Relaxed structures from a DFT study of these cases:
- methanethiol adsorbed on amorphous SiO2 with 4.1 OH per nm²
- the reaction MeSH → SMe* + H* (by S-H scission, opening one of the surface's Si-O bonds; MeSH = methanethiol) on amorphous SiO2 with 4.1 OH per nm²
- the reaction OH* + MeSH → SMe* + H2O (MeSH = methanethiol) on amorphous SiO2 with 4.1 OH per nm²

They can include metastable forms and reference structures, such as a clean host or a free molecule. Learned potentials proposed many of the starting structures, and made any amorphous part.

A slab (CH16O60SSi29), relaxed in r2SCAN+rVV10 with the first 34 atoms held:
107
Lattice="12.0481 0 0 -0.1842 12.0409 0 0 0 27.5" pbc="T T F"
H 6.495 8.504 6
H 1.397 2.37 6.221
H 5.891 4.253 6.189
H 11.44 11.547 6.236
O 0.269 11.59 6.618
O 0.771 2.226 6.933
O 8.161 3.645 7.092
H 10.634 4.226 7.212
Si 6.606 3.958 7.436
Si 6.571 8.685 7.449
Si 0.771 0.764 7.654
O 7.192 10.182 7.744
H 2.94 4.14 7.884
Si 9.444 3.98 8.027
O 5.941 2.668 8.148
O 7.549 7.546 8.092
O 5.076 8.57 8.086
O 2.237 0.405 8.21
O 6.488 5.182 8.481
O 9.145 0.083 8.704
O 11.695 0.874 8.784
O 9.067 5.368 8.81
O 3.884 10.753 8.875
O 9.703 2.679 8.951
Si 7.654 6.183 8.968
Si 7.948 10.878 9
Si 3.326 0.06 9.346
Si 10.2 1.178 9.301
Si 4.285 9.267 9.312
O 8.806 9.659 9.647
O 2.968 8.441 9.835
O 6.863 11.426 10.101
O 5.329 9.28 10.562
O 2.308 11.819 10.685
Si 3.018 4.296 9.328
O 3.024 5.892 9.453
O 4.471 1.164 9.66
Si 5.367 2.513 9.67
O 4.383 3.743 9.991
O 1.805 3.599 10.151
O 7.321 6.421 10.535
Si 2.857 7.018 10.567
O 6.527 2.62 10.811
O 10.351 1.095 10.902
Si 9.198 9.472 11.215
O 1.412 6.775 11.266
O 11.726 3.276 11.547
O 10.683 10.001 11.496
O 4.137 7.027 11.576
Si 1.291 3.312 11.661
O 9.005 7.958 11.713
Si 7.108 11.486 11.706
O 9.039 3.179 11.775
Si 10.448 2.362 11.916
Si 4.964 8.4 11.911
O 7.964 0.859 12.038
Si 7.608 2.431 12.011
Si 7.66 7.081 11.966
Si 2.009 0.282 12.141
O 8.178 10.356 12.101
O 1.952 1.921 12.219
O 0.334 11.791 12.379
O 6.408 7.993 12.493
O 1.693 4.569 12.646
Si 1.179 6.125 12.737
O 5.866 11.316 12.728
O 3.965 9.259 12.842
Si 11.417 10.582 12.813
O 7.948 6.041 13.163
O 11.715 6.149 13.332
O 2.768 11.633 13.27
O 10.721 1.832 13.407
O 0.225 9.323 13.36
O 7.123 2.755 13.52
O 1.966 7.179 13.703
O 10.352 11.234 13.869
Si 3.37 10.277 13.951
H 3.327 3.251 14.232
Si 1.169 8.458 14.361
Si 5.956 11.271 14.381
Si 10.301 0.704 14.49
H 8.03 10.442 14.593
Si 8.258 6.425 14.726
O 8.743 0.949 14.826
Si 11.209 6.593 14.836
O 9.713 7.166 14.76
O 6.218 0.727 14.945
Si 7.376 1.853 14.879
O 2.281 9.502 14.875
O 7.127 10.256 14.874
O 4.571 10.674 14.936
H 7.03 8.279 15.158
C 3.324 3.089 15.307
O 7.118 7.34 15.382
O 0.156 7.756 15.416
H 3.82 2.149 15.537
O 8.395 5.058 15.6
H 0.018 1.232 15.747
O 11.17 0.875 15.834
S 1.573 3.012 15.791
H 3.818 3.92 15.802
O 11.167 5.296 15.816
H 11.949 4.721 15.859
H 9.306 4.885 15.895
H 7.545 3.691 16.077
O 7.243 2.766 16.179
H 1.75 2.865 17.115

A slab (CH16O60SSi29), relaxed in r2SCAN+rVV10 with the first 34 atoms held:
107
Lattice="12.0481 0 0 -0.1842 12.0409 0 0 0 27.5" pbc="T T F"
H 6.495 8.504 6
H 1.397 2.37 6.221
H 5.891 4.253 6.189
H 11.44 11.547 6.236
O 0.269 11.59 6.618
O 0.771 2.226 6.933
O 8.161 3.645 7.092
H 10.634 4.226 7.212
Si 6.606 3.958 7.436
Si 6.571 8.685 7.449
Si 0.771 0.764 7.654
O 7.192 10.182 7.744
H 2.94 4.14 7.884
Si 9.444 3.98 8.027
O 5.941 2.668 8.148
O 7.549 7.546 8.092
O 5.076 8.57 8.086
O 2.237 0.405 8.21
O 6.488 5.182 8.481
O 9.145 0.083 8.704
O 11.695 0.874 8.784
O 9.067 5.368 8.81
O 3.884 10.753 8.875
O 9.703 2.679 8.951
Si 7.654 6.183 8.968
Si 7.948 10.878 9
Si 3.326 0.06 9.346
Si 10.2 1.178 9.301
Si 4.285 9.267 9.312
O 8.806 9.659 9.647
O 2.968 8.441 9.835
O 6.863 11.426 10.101
O 5.329 9.28 10.562
O 2.308 11.819 10.685
Si 3.015 4.293 9.327
O 3.008 5.887 9.461
O 4.47 1.165 9.662
Si 5.367 2.515 9.669
O 4.38 3.743 9.992
O 1.8 3.58 10.137
O 7.322 6.421 10.535
Si 2.85 7.02 10.57
O 6.536 2.63 10.798
O 10.356 1.096 10.904
Si 9.197 9.474 11.216
O 1.404 6.787 11.27
O 10.682 10.004 11.5
O 11.732 3.27 11.569
O 4.134 7.025 11.574
Si 1.3 3.31 11.653
O 9.002 7.961 11.714
Si 7.106 11.488 11.706
O 9.046 3.173 11.8
Si 10.454 2.351 11.933
Si 4.962 8.399 11.91
O 7.96 0.862 12.027
Si 7.604 2.434 12.009
Si 7.659 7.08 11.967
Si 2.013 0.277 12.142
O 8.179 10.36 12.103
O 1.952 1.917 12.222
O 0.34 11.782 12.388
O 6.406 7.991 12.492
O 1.711 4.573 12.622
Si 1.182 6.122 12.738
O 5.865 11.315 12.728
O 3.959 9.258 12.836
Si 11.418 10.576 12.82
O 7.95 6.04 13.161
O 2.775 11.634 13.273
O 10.74 1.813 13.424
O 11.726 6.123 13.35
O 0.219 9.311 13.364
O 7.089 2.759 13.505
O 1.971 7.175 13.705
O 10.362 11.229 13.882
Si 3.37 10.272 13.952
Si 1.169 8.451 14.365
Si 5.951 11.271 14.382
Si 10.269 0.692 14.502
H 0.935 2.758 14.504
H 8.024 10.432 14.554
H 3.359 3.862 14.654
Si 8.265 6.42 14.725
O 8.704 0.949 14.775
O 9.723 7.154 14.757
O 6.187 0.731 14.94
Si 7.343 1.858 14.864
H 3.515 2.089 14.858
Si 11.218 6.578 14.852
O 2.276 9.503 14.873
O 7.13 10.265 14.874
O 4.573 10.66 14.936
H 7.043 8.279 15.167
C 3.182 3.017 15.316
O 7.129 7.339 15.382
O 0.164 7.745 15.423
O 8.399 5.049 15.592
S 1.421 2.904 15.748
O 11.16 5.295 15.846
O 11.028 0.87 15.907
H 9.303 4.886 15.913
H 11.98 1.019 15.962
H 11.942 4.726 15.953
H 7.542 3.689 16.069
O 7.23 2.767 16.167
H 3.719 3.164 16.251

A slab (CH16O60SSi29), relaxed in r2SCAN+rVV10 with the first 34 atoms held:
107
Lattice="12.0481 0 0 -0.1842 12.0409 0 0 0 27.5" pbc="T T F"
H 6.495 8.504 6
H 1.397 2.37 6.221
H 5.891 4.253 6.189
H 11.44 11.547 6.236
O 0.269 11.59 6.618
O 0.771 2.226 6.933
O 8.161 3.645 7.092
H 10.634 4.226 7.212
Si 6.606 3.958 7.436
Si 6.571 8.685 7.449
Si 0.771 0.764 7.654
O 7.192 10.182 7.744
H 2.94 4.14 7.884
Si 9.444 3.98 8.027
O 5.941 2.668 8.148
O 7.549 7.546 8.092
O 5.076 8.57 8.086
O 2.237 0.405 8.21
O 6.488 5.182 8.481
O 9.145 0.083 8.704
O 11.695 0.874 8.784
O 9.067 5.368 8.81
O 3.884 10.753 8.875
O 9.703 2.679 8.951
Si 7.654 6.183 8.968
Si 7.948 10.878 9
Si 3.326 0.06 9.346
Si 10.2 1.178 9.301
Si 4.285 9.267 9.312
O 8.806 9.659 9.647
O 2.968 8.441 9.835
O 6.863 11.426 10.101
O 5.329 9.28 10.562
O 2.308 11.819 10.685
Si 3.017 4.291 9.329
O 3.009 5.887 9.46
O 4.47 1.165 9.661
Si 5.367 2.514 9.67
O 4.387 3.747 9.989
O 1.811 3.576 10.148
O 7.32 6.419 10.535
Si 2.851 7.019 10.569
O 6.53 2.619 10.809
O 10.351 1.095 10.902
Si 9.194 9.47 11.215
O 1.403 6.791 11.267
O 11.729 3.277 11.544
O 10.68 9.995 11.503
O 4.134 7.025 11.574
Si 1.296 3.307 11.661
O 8.999 7.957 11.714
Si 7.106 11.489 11.705
O 9.041 3.179 11.779
Si 10.451 2.364 11.913
Si 4.961 8.398 11.91
O 7.966 0.859 12.038
Si 7.608 2.431 12.011
Si 7.656 7.077 11.967
Si 2.007 0.276 12.142
O 8.176 10.357 12.104
O 1.943 1.914 12.23
O 0.33 11.781 12.374
O 6.405 7.99 12.493
O 1.696 4.575 12.627
Si 1.171 6.124 12.732
O 5.862 11.32 12.724
O 3.964 9.255 12.845
Si 11.422 10.571 12.816
O 7.944 6.037 13.163
O 11.709 6.148 13.327
O 2.76 11.619 13.271
O 10.731 1.829 13.402
O 0.227 9.314 13.367
O 7.122 2.756 13.519
O 1.966 7.166 13.707
O 10.359 11.222 13.881
Si 3.367 10.269 13.957
Si 1.169 8.443 14.367
Si 5.951 11.27 14.377
Si 10.3 0.702 14.471
H 8.005 10.384 14.468
H 3.171 4.41 14.7
Si 8.258 6.422 14.726
O 8.747 0.953 14.817
Si 11.203 6.578 14.837
O 9.711 7.169 14.752
O 6.223 0.723 14.947
Si 7.375 1.853 14.876
O 2.282 9.488 14.881
O 7.131 10.254 14.855
O 4.571 10.671 14.936
H 1.381 2.474 14.972
H 7.02 8.271 15.153
O 7.116 7.336 15.383
O 0.153 7.742 15.419
O 8.401 5.058 15.602
O 11.27 0.955 15.741
H 3.934 3.13 15.689
C 3.18 3.914 15.667
O 11.142 5.281 15.805
H 11.914 4.674 15.864
H 9.32 4.888 15.88
S 1.551 3.222 16.073
H 7.56 3.689 16.077
O 7.264 2.762 16.18
H 3.407 4.642 16.444
H 11.192 0.416 16.529

A slab (CH16O60SSi29), relaxed in r2SCAN+rVV10 with the first 34 atoms held:
107
Lattice="12.0481 0 0 -0.1842 12.0409 0 0 0 27.5" pbc="T T F"
H 6.495 8.504 6
H 1.397 2.37 6.221
H 5.891 4.253 6.189
H 11.44 11.547 6.236
O 0.269 11.59 6.618
O 0.771 2.226 6.933
O 8.161 3.645 7.092
H 10.634 4.226 7.212
Si 6.606 3.958 7.436
Si 6.571 8.685 7.449
Si 0.771 0.764 7.654
O 7.192 10.182 7.744
H 2.94 4.14 7.884
Si 9.444 3.98 8.027
O 5.941 2.668 8.148
O 7.549 7.546 8.092
O 5.076 8.57 8.086
O 2.237 0.405 8.21
O 6.488 5.182 8.481
O 9.145 0.083 8.704
O 11.695 0.874 8.784
O 9.067 5.368 8.81
O 3.884 10.753 8.875
O 9.703 2.679 8.951
Si 7.654 6.183 8.968
Si 7.948 10.878 9
Si 3.326 0.06 9.346
Si 10.2 1.178 9.301
Si 4.285 9.267 9.312
O 8.806 9.659 9.647
O 2.968 8.441 9.835
O 6.863 11.426 10.101
O 5.329 9.28 10.562
O 2.308 11.819 10.685
Si 3.016 4.295 9.329
O 3.02 5.892 9.451
O 4.472 1.164 9.661
Si 5.366 2.515 9.668
O 4.383 3.746 9.989
O 1.807 3.6 10.159
O 7.322 6.419 10.537
Si 2.856 7.017 10.566
O 6.532 2.63 10.804
O 10.348 1.091 10.902
Si 9.197 9.475 11.216
O 1.41 6.778 11.266
O 10.683 9.997 11.501
O 11.73 3.268 11.553
O 4.136 7.026 11.574
Si 1.297 3.307 11.671
O 9 7.961 11.716
Si 7.106 11.49 11.705
O 9.047 3.177 11.783
Si 10.454 2.352 11.922
Si 4.959 8.4 11.91
O 7.956 0.864 12.035
Si 7.609 2.438 12.005
Si 7.655 7.085 11.965
Si 2.012 0.279 12.143
O 8.179 10.363 12.103
O 1.953 1.914 12.218
O 0.337 11.781 12.371
O 6.406 7.998 12.491
O 1.683 4.569 12.653
Si 1.176 6.121 12.733
O 5.863 11.319 12.727
O 3.963 9.253 12.847
Si 11.425 10.577 12.815
O 7.937 6.052 13.172
O 11.706 6.146 13.328
O 2.767 11.619 13.268
O 10.728 1.819 13.412
O 0.224 9.312 13.364
O 7.12 2.767 13.514
O 1.959 7.17 13.708
O 10.37 11.228 13.88
Si 3.367 10.271 13.957
Si 1.169 8.451 14.366
Si 5.947 11.277 14.379
Si 10.301 0.696 14.494
H 8.02 10.438 14.53
Si 8.23 6.46 14.73
O 8.728 0.931 14.793
Si 11.194 6.601 14.82
O 9.7 7.176 14.763
O 6.211 0.734 14.946
Si 7.374 1.848 14.854
O 2.281 9.491 14.883
O 7.133 10.272 14.87
O 4.572 10.667 14.938
H 7.023 8.337 15.14
O 7.106 7.399 15.373
O 0.149 7.743 15.418
O 8.342 5.107 15.635
O 11.194 0.911 15.813
H 11.843 4.661 15.811
O 11.12 5.293 15.802
H 9.257 4.921 15.901
H 7.544 3.697 16.053
O 7.324 2.75 16.176
H 10.748 0.827 16.683
H 10.173 3.201 17.28
H 8.383 1.252 17.787
C 9.906 2.98 18.311
S 9.519 1.218 18.506
H 9.063 3.591 18.623
H 10.759 3.188 18.954

A slab (CH16O60SSi29), relaxed in r2SCAN+rVV10 with the first 34 atoms held:
107
Lattice="12.0481 0 0 -0.1842 12.0409 0 0 0 27.5" pbc="T T F"
H 6.495 8.504 6
H 1.397 2.37 6.221
H 5.891 4.253 6.189
H 11.44 11.547 6.236
O 0.269 11.59 6.618
O 0.771 2.226 6.933
O 8.161 3.645 7.092
H 10.634 4.226 7.212
Si 6.606 3.958 7.436
Si 6.571 8.685 7.449
Si 0.771 0.764 7.654
O 7.192 10.182 7.744
H 2.94 4.14 7.884
Si 9.444 3.98 8.027
O 5.941 2.668 8.148
O 7.549 7.546 8.092
O 5.076 8.57 8.086
O 2.237 0.405 8.21
O 6.488 5.182 8.481
O 9.145 0.083 8.704
O 11.695 0.874 8.784
O 9.067 5.368 8.81
O 3.884 10.753 8.875
O 9.703 2.679 8.951
Si 7.654 6.183 8.968
Si 7.948 10.878 9
Si 3.326 0.06 9.346
Si 10.2 1.178 9.301
Si 4.285 9.267 9.312
O 8.806 9.659 9.647
O 2.968 8.441 9.835
O 6.863 11.426 10.101
O 5.329 9.28 10.562
O 2.308 11.819 10.685
Si 3.017 4.294 9.328
O 3.01 5.89 9.461
O 4.471 1.164 9.661
Si 5.368 2.514 9.671
O 4.386 3.747 9.989
O 1.807 3.586 10.146
O 7.321 6.419 10.536
Si 2.852 7.02 10.572
O 6.531 2.62 10.81
O 10.352 1.096 10.903
Si 9.196 9.468 11.213
O 1.408 6.791 11.278
O 11.727 3.28 11.546
O 10.684 9.992 11.49
O 4.136 7.028 11.575
Si 1.296 3.311 11.659
O 9 7.957 11.714
Si 7.107 11.49 11.704
O 9.043 3.177 11.787
Si 10.454 2.363 11.915
Si 4.962 8.4 11.911
O 7.97 0.858 12.035
Si 7.608 2.431 12.014
Si 7.656 7.078 11.967
Si 2.009 0.281 12.14
O 8.179 10.358 12.104
O 1.939 1.915 12.216
O 0.331 11.783 12.372
O 6.408 7.995 12.492
O 1.688 4.573 12.632
Si 1.177 6.124 12.745
O 5.865 11.325 12.726
O 3.967 9.257 12.848
Si 11.429 10.566 12.801
O 7.943 6.042 13.166
O 11.715 6.153 13.344
O 2.761 11.624 13.269
O 10.742 1.825 13.406
O 0.237 9.313 13.351
O 7.125 2.75 13.524
O 1.969 7.172 13.716
O 10.359 11.207 13.867
Si 3.369 10.276 13.955
Si 1.173 8.451 14.364
H 7.991 10.346 14.418
Si 5.954 11.27 14.378
Si 10.301 0.684 14.456
Si 8.253 6.435 14.728
O 8.756 0.947 14.811
Si 11.197 6.601 14.844
O 9.704 7.188 14.75
O 7.132 10.245 14.846
Si 7.383 1.851 14.881
O 2.279 9.502 14.882
O 4.57 10.677 14.938
O 6.238 0.716 14.962
H 0.895 2.544 15.012
H 7.011 8.282 15.149
O 7.112 7.349 15.385
O 0.146 7.77 15.42
S 1.66 3.458 15.635
O 8.4 5.075 15.609
O 11.275 0.903 15.74
H 11.923 4.717 15.839
O 11.137 5.314 15.83
H 9.32 4.906 15.884
H 7.569 3.692 16.073
O 7.3 2.758 16.188
H 11.255 0.247 16.439
H 2.039 1.687 17.228
C 1.612 2.686 17.277
H 0.598 2.653 17.666
H 2.235 3.303 17.921

A slab (H12O60Si29), relaxed in r2SCAN+rVV10 with the first 34 atoms held:
101
Lattice="12.0481 0 0 -0.1842 12.0409 0 0 0 27.5" pbc="T T F"
H 6.495 8.504 6
H 1.397 2.37 6.221
H 5.891 4.253 6.189
H 11.44 11.547 6.235
O 0.269 11.591 6.618
O 0.771 2.226 6.933
O 8.161 3.645 7.092
H 10.633 4.226 7.212
Si 6.606 3.958 7.436
Si 6.571 8.685 7.449
Si 0.771 0.764 7.654
O 7.192 10.182 7.743
H 2.94 4.14 7.884
Si 9.444 3.98 8.027
O 5.941 2.668 8.148
O 7.549 7.546 8.092
O 5.076 8.57 8.086
O 2.237 0.405 8.21
O 6.488 5.182 8.481
O 9.145 0.083 8.704
O 11.695 0.874 8.784
O 9.067 5.368 8.81
O 3.884 10.753 8.875
O 9.703 2.679 8.951
Si 7.654 6.183 8.968
Si 7.948 10.878 9
Si 3.326 0.06 9.347
Si 10.2 1.178 9.301
Si 4.285 9.267 9.312
O 8.806 9.659 9.647
O 2.968 8.441 9.835
O 6.863 11.426 10.101
O 5.329 9.28 10.562
O 2.308 11.819 10.685
Si 3.017 4.295 9.33
O 3.015 5.892 9.456
O 4.471 1.165 9.66
Si 5.368 2.514 9.671
O 4.386 3.747 9.988
O 1.809 3.597 10.159
O 7.322 6.419 10.536
Si 2.854 7.019 10.57
O 6.529 2.623 10.812
O 10.353 1.095 10.902
Si 9.197 9.471 11.214
O 1.41 6.783 11.277
O 10.685 9.991 11.494
O 11.73 3.278 11.55
O 4.136 7.028 11.576
Si 1.297 3.31 11.671
O 9.002 7.959 11.714
Si 7.108 11.491 11.705
O 9.044 3.18 11.776
Si 10.452 2.363 11.914
Si 4.961 8.401 11.91
O 7.969 0.861 12.032
Si 7.611 2.433 12.012
Si 7.655 7.082 11.966
Si 2.011 0.28 12.142
O 8.182 10.361 12.103
O 1.947 1.914 12.218
O 0.336 11.779 12.371
O 6.408 7.999 12.489
O 1.688 4.569 12.652
Si 1.18 6.12 12.743
O 5.866 11.323 12.726
O 3.964 9.255 12.847
Si 11.43 10.567 12.805
O 7.94 6.052 13.172
O 11.715 6.144 13.347
O 2.766 11.622 13.268
O 10.728 1.827 13.404
O 0.233 9.307 13.355
O 7.139 2.753 13.526
O 1.967 7.168 13.718
O 10.369 11.209 13.876
Si 3.372 10.276 13.956
Si 1.176 8.452 14.365
Si 5.955 11.276 14.379
Si 10.312 0.688 14.466
H 8.014 10.406 14.481
Si 8.234 6.464 14.732
O 8.755 0.923 14.807
Si 11.195 6.608 14.835
O 9.703 7.186 14.758
Si 7.397 1.844 14.878
O 2.281 9.5 14.883
O 7.136 10.257 14.852
O 4.575 10.673 14.937
O 6.235 0.725 14.954
H 7.027 8.345 15.132
O 7.109 7.408 15.366
O 0.15 7.76 15.422
O 8.342 5.115 15.634
O 11.276 0.929 15.744
O 11.11 5.32 15.835
H 11.841 4.703 15.913
H 9.246 4.932 15.935
H 7.546 3.696 16.069
O 7.336 2.749 16.188
H 11.253 0.304 16.47

A slab (CH16O60SSi29), relaxed in r2SCAN+rVV10 with the first 34 atoms held:
107
Lattice="12.0481 0 0 -0.1842 12.0409 0 0 0 27.5" pbc="T T F"
H 6.495 8.504 6
H 1.397 2.37 6.221
H 5.891 4.253 6.189
H 11.44 11.547 6.236
O 0.269 11.59 6.618
O 0.771 2.226 6.933
O 8.161 3.645 7.092
H 10.634 4.226 7.212
Si 6.606 3.958 7.436
Si 6.571 8.685 7.449
Si 0.771 0.764 7.654
O 7.192 10.182 7.744
H 2.94 4.14 7.884
Si 9.444 3.98 8.027
O 5.941 2.668 8.148
O 7.549 7.546 8.092
O 5.076 8.57 8.086
O 2.237 0.405 8.21
O 6.488 5.182 8.481
O 9.145 0.083 8.704
O 11.695 0.874 8.784
O 9.067 5.368 8.81
O 3.884 10.753 8.875
O 9.703 2.679 8.951
Si 7.654 6.183 8.968
Si 7.948 10.878 9.001
Si 3.326 0.06 9.347
Si 10.2 1.178 9.301
Si 4.285 9.267 9.312
O 8.806 9.659 9.647
O 2.968 8.441 9.835
O 6.863 11.426 10.101
O 5.329 9.28 10.562
O 2.308 11.819 10.685
Si 2.976 4.289 9.343
O 2.868 5.875 9.538
O 4.458 1.177 9.659
Si 5.348 2.53 9.665
O 4.374 3.774 9.971
O 1.803 3.518 10.161
O 7.33 6.427 10.537
Si 2.841 7.041 10.628
O 6.503 2.628 10.813
O 10.35 1.072 10.903
Si 9.223 9.467 11.213
O 1.459 6.92 11.462
O 10.718 9.956 11.547
O 11.702 3.284 11.551
O 4.183 7.005 11.552
O 9.018 3.162 11.745
Si 1.276 3.303 11.682
O 9.01 7.96 11.721
Si 7.117 11.486 11.697
Si 10.43 2.36 11.885
Si 4.981 8.391 11.893
Si 7.577 2.447 12.014
Si 7.658 7.092 11.972
O 7.928 0.87 12.074
O 8.222 10.387 12.087
Si 2.034 0.251 12.164
O 1.85 1.876 12.242
O 6.428 8.038 12.484
O 0.451 11.58 12.539
O 1.691 4.582 12.629
O 5.869 11.264 12.692
Si 1.076 6.107 12.822
O 3.947 9.229 12.79
Si 11.381 10.494 12.925
O 11.542 5.923 13.097
O 7.884 6.078 13.193
O 2.942 11.714 13.214
O 10.719 1.812 13.387
O 7.104 2.806 13.522
O -0.104 9.191 13.705
Si 3.421 10.303 13.872
O 10.269 11.249 13.866
O 1.615 7.101 14.014
H 10.43 3.34 14.226
Si 5.979 11.265 14.339
O 9.966 4.165 14.426
H 8.102 10.549 14.403
Si 10.265 0.7 14.485
Si 10.834 5.537 14.524
Si 1.061 8.519 14.626
O 2.238 9.614 14.694
Si 8.134 6.462 14.779
O 7.251 10.366 14.821
O 6.2 0.734 14.861
O 8.743 1.053 14.859
Si 7.333 1.881 14.861
O 9.755 6.688 14.889
O 4.635 10.591 14.894
H 7.261 8.609 15.021
O 7.291 7.692 15.335
H 8.405 4.526 15.652
O 7.73 5.215 15.732
O 11.946 5.271 15.667
O 11.239 0.759 15.771
H 10.211 8.87 15.948
O 7.241 2.715 16.221
H 6.905 3.623 16.207
H 0.164 6.057 16.174
H 11.187 1.5 16.378
H 11.182 10.279 16.503
S 0.401 8.211 16.614
C 10.935 9.234 16.671
H 10.539 9.11 17.677

A slab (CH14O59SSi29), relaxed in r2SCAN+rVV10 with the first 34 atoms held:
104
Lattice="12.0481 0 0 -0.1842 12.0409 0 0 0 27.5" pbc="T T F"
H 6.495 8.504 6
H 1.397 2.37 6.221
H 5.891 4.253 6.189
H 11.44 11.547 6.236
O 0.269 11.59 6.618
O 0.771 2.226 6.933
O 8.161 3.645 7.092
H 10.634 4.226 7.212
Si 6.606 3.958 7.436
Si 6.571 8.685 7.449
Si 0.771 0.764 7.654
O 7.192 10.182 7.744
H 2.94 4.14 7.884
Si 9.444 3.98 8.027
O 5.941 2.668 8.148
O 7.549 7.546 8.092
O 5.076 8.57 8.086
O 2.237 0.405 8.21
O 6.488 5.182 8.481
O 9.145 0.083 8.704
O 11.695 0.874 8.784
O 9.067 5.368 8.81
O 3.884 10.753 8.875
O 9.703 2.679 8.951
Si 7.654 6.183 8.968
Si 7.948 10.878 9
Si 3.326 0.06 9.346
Si 10.2 1.178 9.301
Si 4.285 9.267 9.312
O 8.806 9.659 9.647
O 2.968 8.441 9.835
O 6.863 11.426 10.101
O 5.329 9.28 10.562
O 2.308 11.819 10.685
Si 3.023 4.287 9.322
O 3.026 5.883 9.436
O 4.471 1.164 9.661
Si 5.364 2.514 9.666
O 4.391 3.748 9.991
O 1.819 3.552 10.124
O 7.334 6.407 10.54
Si 2.859 7.009 10.549
O 6.527 2.619 10.806
O 10.339 1.097 10.906
O 1.405 6.76 11.225
Si 9.18 9.487 11.221
O 11.754 3.263 11.535
O 10.648 10.047 11.526
Si 1.326 3.285 11.646
O 4.138 7.014 11.558
O 9.042 3.191 11.73
O 9.023 7.963 11.671
Si 7.083 11.495 11.706
Si 10.454 2.385 11.892
Si 4.977 8.376 11.908
Si 7.614 2.454 11.996
Si 7.702 7.069 11.968
Si 1.992 0.258 12.141
O 7.929 0.87 12.087
O 8.141 10.357 12.107
O 1.962 1.893 12.22
O 0.303 11.801 12.385
O 6.417 7.946 12.494
O 1.759 4.551 12.59
Si 1.182 6.08 12.684
O 5.809 11.33 12.693
Si 11.382 10.606 12.847
O 3.995 9.212 12.881
O 8.078 6.048 13.154
O 11.716 6.026 13.264
O 2.716 11.553 13.26
O 10.679 1.898 13.41
O 0.15 9.344 13.428
O 7.166 2.845 13.513
O 1.911 7.168 13.659
O 10.331 11.293 13.911
Si 3.327 10.215 13.963
Si 5.867 11.352 14.341
Si 1.082 8.397 14.364
Si 10.291 0.771 14.486
H 7.988 10.682 14.607
Si 8.403 6.561 14.688
O 8.485 8.172 14.714
O 6.137 0.843 14.829
Si 7.359 1.902 14.842
H 7.694 8.718 14.829
O 8.733 1.022 14.877
Si 11.45 6.183 14.89
O 2.237 9.42 14.878
O 7.097 10.455 14.901
O 4.515 10.716 14.932
O 9.875 6.032 15.121
O 0.052 7.623 15.361
H 5.241 3.935 15.536
H 11.938 4.147 15.699
O 0.211 5.052 15.719
O 7.29 6.014 15.713
O 11.255 1.054 15.756
H 7.4 5.092 16.005
H 11.273 0.434 16.485
C 5.442 3.443 16.486
H 4.836 2.548 16.595
S 7.222 3.011 16.625
H 5.236 4.139 17.296

A slab (CH14O59SSi29), relaxed in r2SCAN+rVV10 with the first 34 atoms held:
104
Lattice="12.0481 0 0 -0.1842 12.0409 0 0 0 27.5" pbc="T T F"
H 6.495 8.504 6
H 1.397 2.37 6.221
H 5.891 4.253 6.189
H 11.44 11.547 6.236
O 0.269 11.59 6.618
O 0.771 2.226 6.933
O 8.161 3.645 7.092
H 10.634 4.226 7.212
Si 6.606 3.958 7.436
Si 6.571 8.685 7.449
Si 0.771 0.764 7.654
O 7.192 10.182 7.744
H 2.94 4.14 7.884
Si 9.444 3.98 8.027
O 5.941 2.668 8.148
O 7.549 7.546 8.092
O 5.076 8.57 8.086
O 2.237 0.405 8.21
O 6.488 5.182 8.481
O 9.145 0.083 8.704
O 11.695 0.874 8.784
O 9.067 5.368 8.81
O 3.884 10.753 8.875
O 9.703 2.679 8.951
Si 7.654 6.183 8.968
Si 7.948 10.878 9
Si 3.326 0.06 9.346
Si 10.2 1.178 9.301
Si 4.285 9.267 9.312
O 8.806 9.659 9.647
O 2.968 8.441 9.835
O 6.863 11.426 10.101
O 5.329 9.28 10.562
O 2.308 11.819 10.685
Si 3.023 4.287 9.322
O 3.026 5.883 9.436
O 4.471 1.164 9.661
Si 5.365 2.514 9.666
O 4.391 3.749 9.991
O 1.82 3.551 10.124
O 7.334 6.407 10.54
Si 2.858 7.009 10.549
O 6.529 2.619 10.805
O 10.34 1.098 10.906
O 1.404 6.76 11.224
Si 9.18 9.487 11.221
O 11.754 3.265 11.535
O 10.648 10.047 11.524
Si 1.326 3.285 11.646
O 4.137 7.014 11.559
O 9.043 3.192 11.735
O 9.023 7.963 11.671
Si 7.083 11.496 11.706
Si 10.455 2.385 11.894
Si 4.978 8.375 11.908
Si 7.614 2.454 11.996
Si 7.702 7.069 11.969
Si 1.993 0.258 12.142
O 7.931 0.871 12.083
O 8.141 10.357 12.107
O 1.961 1.893 12.22
O 0.305 11.798 12.385
O 6.417 7.945 12.494
O 1.761 4.551 12.59
Si 1.183 6.08 12.684
O 5.81 11.335 12.695
Si 11.383 10.604 12.845
O 3.996 9.214 12.881
O 8.078 6.047 13.154
O 11.717 6.025 13.264
O 2.718 11.553 13.26
O 10.685 1.896 13.41
O 0.15 9.34 13.426
O 7.162 2.842 13.513
O 1.913 7.167 13.659
O 10.332 11.29 13.91
Si 3.328 10.215 13.963
Si 5.867 11.353 14.344
Si 1.083 8.396 14.364
Si 10.291 0.768 14.483
H 7.986 10.672 14.59
Si 8.402 6.557 14.69
O 8.48 8.168 14.719
O 6.135 0.843 14.837
Si 7.359 1.9 14.841
H 7.688 8.712 14.839
O 8.732 1.019 14.865
Si 11.45 6.182 14.89
O 2.237 9.421 14.877
O 7.099 10.455 14.9
O 4.516 10.715 14.933
O 9.876 6.031 15.12
O 0.053 7.622 15.361
H 5.239 3.993 15.665
H 11.939 4.146 15.697
O 0.21 5.051 15.72
O 7.29 6.005 15.713
O 11.248 1.05 15.759
H 7.403 5.083 16.005
H 11.261 0.427 16.487
H 4.872 2.505 16.595
S 7.25 3.001 16.633
C 5.463 3.416 16.56
H 5.263 4.027 17.437
